Relaxed structures: Fm-3m Al(110) on Cm ScAl3N4(010) [wurtzite (11-20)]

10 cells of Al(110) on 2 of ScAl3N4(010), with [1-10] along [001]; the film is strained by +1.7% and −0.6% in the plane and −0.4% along its normal. The learned potential PET-MAD placed the film on the substrate, for up to three pairs of terminations. DFT then relaxed up to 6 Å on each side of the interface, with the rest of the substrate held and the rest of the film rigid, and the same atoms of each slab alone.

The interface (Al162N96Sc24), relaxed in r2SCAN+rVV10:
282
Lattice="5.592 0 0 0.0007 20.2223 0 0 0 44.8" pbc="T T F"
Sc 2.716 4.989 6.932
Sc 2.717 15.1 6.932
N 4.553 9.406 7.013
N 4.553 19.517 7.013
N 4.642 4.471 7.216
N 4.642 14.582 7.216
N 2.857 1.934 7.299
N 2.779 6.927 7.293
N 2.858 12.045 7.299
N 2.779 17.038 7.293
Al 3.014 0.13 7.383
Al 4.407 7.66 7.417
Al 3.014 10.241 7.383
Al 4.408 17.771 7.417
Al 4.484 2.709 7.51
Al 4.484 12.82 7.51
N 1.727 4.414 8.627
Sc 0.026 10.06 8.608
N 1.728 14.525 8.627
Sc 0.026 20.172 8.608
Al 5.574 5.096 8.706
Al 1.869 7.601 8.749
N 2.005 9.515 8.747
Al 5.574 15.207 8.706
Al 1.869 17.712 8.749
N 2.005 19.626 8.747
N 0.006 2.033 8.804
Al 1.829 2.548 8.754
N 0.002 7.06 8.761
N 0.006 12.145 8.804
Al 1.83 12.659 8.754
N 0.002 17.171 8.761
Sc 2.772 5.04 10.285
N 4.581 9.48 10.285
Sc 2.773 15.152 10.285
N 4.581 19.592 10.285
Al 2.841 0.035 10.353
N 2.82 2.008 10.358
Al 4.686 2.615 10.395
N 4.776 4.523 10.35
N 2.784 7.117 10.373
Al 4.636 7.603 10.378
Al 2.841 10.146 10.353
N 2.82 12.119 10.358
Al 4.686 12.726 10.395
N 4.776 14.634 10.35
N 2.784 17.228 10.373
Al 4.636 17.714 10.378
Sc 0.001 -0.002 11.939
N 0.002 2.079 11.939
Al 1.863 2.544 11.939
N 1.758 4.414 11.939
Al 0.037 5.108 11.939
N 0.039 7.068 11.939
Al 1.907 7.681 11.939
N 1.998 9.583 11.939
Sc 0.002 10.11 11.939
N 0.003 12.19 11.939
Al 1.863 12.656 11.939
N 1.758 14.525 11.939
Al 0.037 15.219 11.939
N 0.04 17.179 11.939
Al 1.907 17.792 11.939
N 1.998 19.694 11.939
Al 2.833 0.052 13.54
N 2.835 2.012 13.54
Al 4.702 2.625 13.54
N 4.794 4.527 13.54
Sc 2.797 5.054 13.54
N 2.799 7.134 13.54
Al 4.659 7.6 13.54
N 4.554 9.47 13.54
Al 2.833 10.163 13.54
N 2.835 12.123 13.54
Al 4.703 12.736 13.54
N 4.794 14.639 13.54
Sc 2.798 15.165 13.54
N 2.799 17.245 13.54
Al 4.659 17.711 13.54
N 4.555 19.581 13.54
Sc 0.001 -0.002 15.14
N 0.002 2.079 15.14
Al 1.863 2.544 15.14
N 1.758 4.414 15.14
Al 0.037 5.108 15.14
N 0.039 7.068 15.14
Al 1.907 7.681 15.14
N 1.998 9.583 15.14
Sc 0.002 10.11 15.14
N 0.003 12.19 15.14
Al 1.863 12.656 15.14
N 1.758 14.525 15.14
Al 0.037 15.219 15.14
N 0.04 17.179 15.14
Al 1.907 17.792 15.14
N 1.998 19.694 15.14
Al 2.833 0.052 16.741
N 2.835 2.012 16.741
Al 4.702 2.625 16.741
N 4.794 4.527 16.741
Sc 2.797 5.054 16.741
N 2.799 7.134 16.741
Al 4.659 7.6 16.741
N 4.554 9.47 16.741
Al 2.833 10.163 16.741
N 2.835 12.123 16.741
Al 4.703 12.736 16.741
N 4.794 14.639 16.741
Sc 2.798 15.165 16.741
N 2.799 17.245 16.741
Al 4.659 17.711 16.741
N 4.555 19.581 16.741
Sc 0.001 -0.002 18.342
N 0.002 2.079 18.342
Al 1.863 2.544 18.342
N 1.758 4.414 18.342
Al 0.037 5.108 18.342
N 0.039 7.068 18.342
Al 1.907 7.681 18.342
N 1.998 9.583 18.342
Sc 0.002 10.11 18.342
N 0.003 12.19 18.342
Al 1.863 12.656 18.342
N 1.758 14.525 18.342
Al 0.037 15.219 18.342
N 0.04 17.179 18.342
Al 1.907 17.792 18.342
N 1.998 19.694 18.342
Al 2.823 0.062 19.945
N 2.819 2.03 19.941
Al 4.693 2.623 19.93
N 2.81 7.107 19.925
Al 4.665 7.598 19.944
Al 2.848 10.159 19.938
N 2.835 12.124 19.926
Al 4.7 12.715 19.923
N 4.79 14.621 19.926
N 2.8 17.228 19.901
Al 4.642 17.731 19.903
N 4.796 4.531 19.962
Sc 2.787 5.03 19.991
N 4.584 9.476 19.982
Sc 2.801 15.149 19.954
N 4.561 19.609 19.98
N 5.563 2.065 21.522
Al 1.821 2.551 21.517
Al 1.93 7.654 21.517
N 2.022 9.558 21.527
N 0.007 12.132 21.49
Al 1.844 12.654 21.502
Al 0.039 15.215 21.501
N 0.01 17.18 21.47
Al 1.867 17.774 21.454
N 1.963 19.672 21.516
Al 0.032 5.105 21.583
N 0.05 7.073 21.551
Sc 0.02 10.054 21.636
N 1.768 14.533 21.582
Sc 5.564 20.211 21.639
N 1.777 4.427 21.661
Al 4.68 12.673 23.05
N 2.764 17.196 23.006
Al 4.6 17.725 23.016
N 2.774 1.93 23.077
Al 4.614 2.573 23.095
N 2.843 7.094 23.093
Al 2.84 10.176 23.116
N 2.816 12.126 23.074
N 4.792 14.566 23.064
Al 2.77 20.204 23.147
N 4.763 4.483 23.184
Al 4.674 7.588 23.161
Sc 2.817 15.12 23.219
N 4.567 9.462 23.304
N 4.513 19.576 23.284
Sc 2.773 5.023 23.355
Al 1.686 2.357 24.536
N 5.583 17.098 24.506
N 5.48 1.917 24.612
Al 1.931 7.735 24.605
N 1.907 9.621 24.64
N 5.57 12.078 24.611
Al 0.046 15.174 24.602
Al 1.79 17.72 24.555
N 0.153 6.995 24.651
Al 1.802 12.608 24.676
N 1.797 19.623 24.679
Al 0.05 5.062 24.782
N 1.711 4.197 24.942
N 1.762 14.478 24.86
Sc 5.492 9.989 25.055
Sc 5.394 20.102 25.093
Al 4.206 17.263 25.854
Al 4.495 12.541 26.072
Al 2.624 10.503 26.215
Al 4.946 2.669 26.285
Al 2.622 19.464 26.444
Al 2.29 15.164 26.539
Al 2.369 3.579 26.636
Al 5.538 7.201 26.578
Al 2.834 7.112 26.945
Al 4.993 15.084 27.106
Al 4.382 5.014 27.628
Al 1.2 1.243 27.907
Al 1.251 17.383 27.944
Al 3.983 1 28.021
Al 4.136 9.253 27.973
Al 1.22 9.207 28.099
Al 1.018 13.163 28.174
Al 1.357 5.337 28.283
Al 3.71 13.243 28.411
Al 4.074 17.386 28.387
Al 2.66 3.159 29.415
Al 5.422 3.182 29.391
Al 5.393 7.213 29.549
Al 2.547 11.165 29.515
Al 5.335 11.223 29.534
Al 2.495 15.373 29.521
Al 2.598 19.388 29.51
Al 5.452 19.421 29.491
Al 2.667 7.28 29.589
Al 5.334 15.279 29.671
Al 1.207 1.201 30.887
Al 4.025 1.187 30.905
Al 3.999 5.179 30.869
Al 1.213 9.231 30.942
Al 1.189 17.367 30.914
Al 1.244 5.18 30.964
Al 3.994 9.247 30.957
Al 1.19 13.261 30.957
Al 3.975 13.274 31.043
Al 3.983 17.365 31.034
Al 2.597 3.183 32.364
Al 5.393 3.183 32.364
Al 2.598 7.228 32.364
Al 5.394 7.228 32.364
Al 2.598 11.272 32.364
Al 5.394 11.272 32.364
Al 2.598 15.316 32.364
Al 5.394 15.316 32.364
Al 2.598 19.361 32.364
Al 5.394 19.361 32.364
Al 1.199 1.159 33.798
Al 3.995 1.159 33.798
Al 1.2 5.204 33.798
Al 3.996 5.204 33.798
Al 1.2 9.248 33.798
Al 3.996 9.248 33.798
Al 1.2 13.293 33.798
Al 3.996 13.293 33.798
Al 1.2 17.337 33.798
Al 3.996 17.337 33.798
Al 2.598 3.182 35.158
Al 5.394 3.182 35.158
Al 2.598 7.227 35.158
Al 5.394 7.227 35.158
Al 2.598 11.271 35.158
Al 5.394 11.271 35.158
Al 2.598 15.316 35.158
Al 5.394 15.316 35.158
Al 2.598 19.36 35.158
Al 5.394 19.36 35.158
Al 1.197 1.16 36.625
Al 3.993 1.16 36.625
Al 1.198 5.205 36.625
Al 3.994 5.205 36.625
Al 1.198 9.249 36.625
Al 3.994 9.249 36.625
Al 1.198 13.294 36.625
Al 3.994 13.294 36.625
Al 1.198 17.338 36.625
Al 3.994 17.338 36.625
Al 2.595 3.18 37.925
Al 5.391 3.18 37.925
Al 2.595 7.225 37.925
Al 5.391 7.225 37.925
Al 2.596 11.269 37.925
Al 5.392 11.269 37.925
Al 2.596 15.313 37.925
Al 5.392 15.313 37.925
Al 2.596 19.358 37.925
Al 5.392 19.358 37.925

The strained slab of Fm-3m Al(110) alone (Al90), relaxed in r2SCAN+rVV10:
90
Lattice="5.592 0 0 0.0007 20.2223 0 0 0 25.6" pbc="T T F"
Al 2.645 3.195 7.174
Al 5.441 3.195 7.174
Al 2.645 7.24 7.174
Al 5.441 7.24 7.173
Al 2.645 11.284 7.174
Al 5.441 11.284 7.174
Al 2.645 15.329 7.174
Al 5.441 15.329 7.174
Al 2.645 19.373 7.174
Al 5.441 19.373 7.174
Al 1.247 1.173 8.508
Al 4.043 1.173 8.508
Al 1.247 5.218 8.508
Al 4.043 5.218 8.508
Al 1.247 9.262 8.508
Al 4.043 9.262 8.508
Al 1.247 13.306 8.508
Al 4.043 13.306 8.508
Al 1.247 17.351 8.508
Al 4.043 17.351 8.508
Al 2.645 3.196 9.945
Al 5.441 3.196 9.945
Al 2.645 7.24 9.945
Al 5.441 7.24 9.945
Al 2.645 11.284 9.945
Al 5.441 11.284 9.945
Al 2.645 15.329 9.945
Al 5.441 15.329 9.945
Al 2.645 19.373 9.945
Al 5.441 19.373 9.945
Al 1.247 1.173 11.342
Al 4.043 1.173 11.342
Al 1.247 5.218 11.342
Al 4.043 5.218 11.342
Al 1.247 9.262 11.342
Al 4.043 9.262 11.342
Al 1.247 13.307 11.342
Al 4.043 13.307 11.342
Al 1.247 17.351 11.342
Al 4.043 17.351 11.342
Al 2.645 3.196 12.794
Al 5.441 3.196 12.794
Al 2.645 7.241 12.794
Al 5.441 7.241 12.794
Al 2.645 11.285 12.794
Al 5.441 11.285 12.794
Al 2.645 15.329 12.794
Al 5.441 15.329 12.794
Al 2.646 19.374 12.794
Al 5.441 19.374 12.794
Al 1.247 1.173 14.228
Al 4.043 1.173 14.228
Al 1.247 5.217 14.228
Al 4.043 5.217 14.228
Al 1.247 9.261 14.228
Al 4.043 9.261 14.228
Al 1.247 13.306 14.228
Al 4.043 13.306 14.228
Al 1.248 17.35 14.228
Al 4.043 17.35 14.228
Al 2.645 3.195 15.588
Al 5.441 3.195 15.588
Al 2.646 7.24 15.588
Al 5.441 7.24 15.588
Al 2.646 11.284 15.588
Al 5.442 11.284 15.588
Al 2.646 15.329 15.588
Al 5.442 15.329 15.588
Al 2.646 19.373 15.588
Al 5.442 19.373 15.588
Al 1.245 1.173 17.055
Al 4.041 1.173 17.055
Al 1.245 5.218 17.055
Al 4.041 5.218 17.055
Al 1.245 9.262 17.055
Al 4.041 9.262 17.055
Al 1.245 13.307 17.055
Al 4.041 13.307 17.055
Al 1.245 17.351 17.055
Al 4.041 17.351 17.055
Al 2.643 3.193 18.355
Al 5.439 3.193 18.355
Al 2.643 7.238 18.355
Al 5.439 7.238 18.355
Al 2.643 11.282 18.355
Al 5.439 11.282 18.355
Al 2.643 15.327 18.355
Al 5.439 15.327 18.355
Al 2.643 19.371 18.355
Al 5.439 19.371 18.355
